Relaxed crystal structures

CrVN2 (P-6m2), relaxed in r2SCAN:
{"group": "P-6m2", "cell": {"a": 2.735, "c": 5.219}, "sites": [["Cr", "1a", 0, 0, 0], ["V", "1b", 0, 0, 0.5], ["N", "2h", "1/3", "2/3", 0.2495]]}

Cr2CN (P-6m2), relaxed in r2SCAN:
{"group": "P-6m2", "cell": {"a": 2.677, "c": 5.176}, "sites": [["Cr", "2g", 0, 0, 0.2505], ["C", "1c", "1/3", "2/3", 0], ["N", "1d", "1/3", "2/3", 0.5]]}
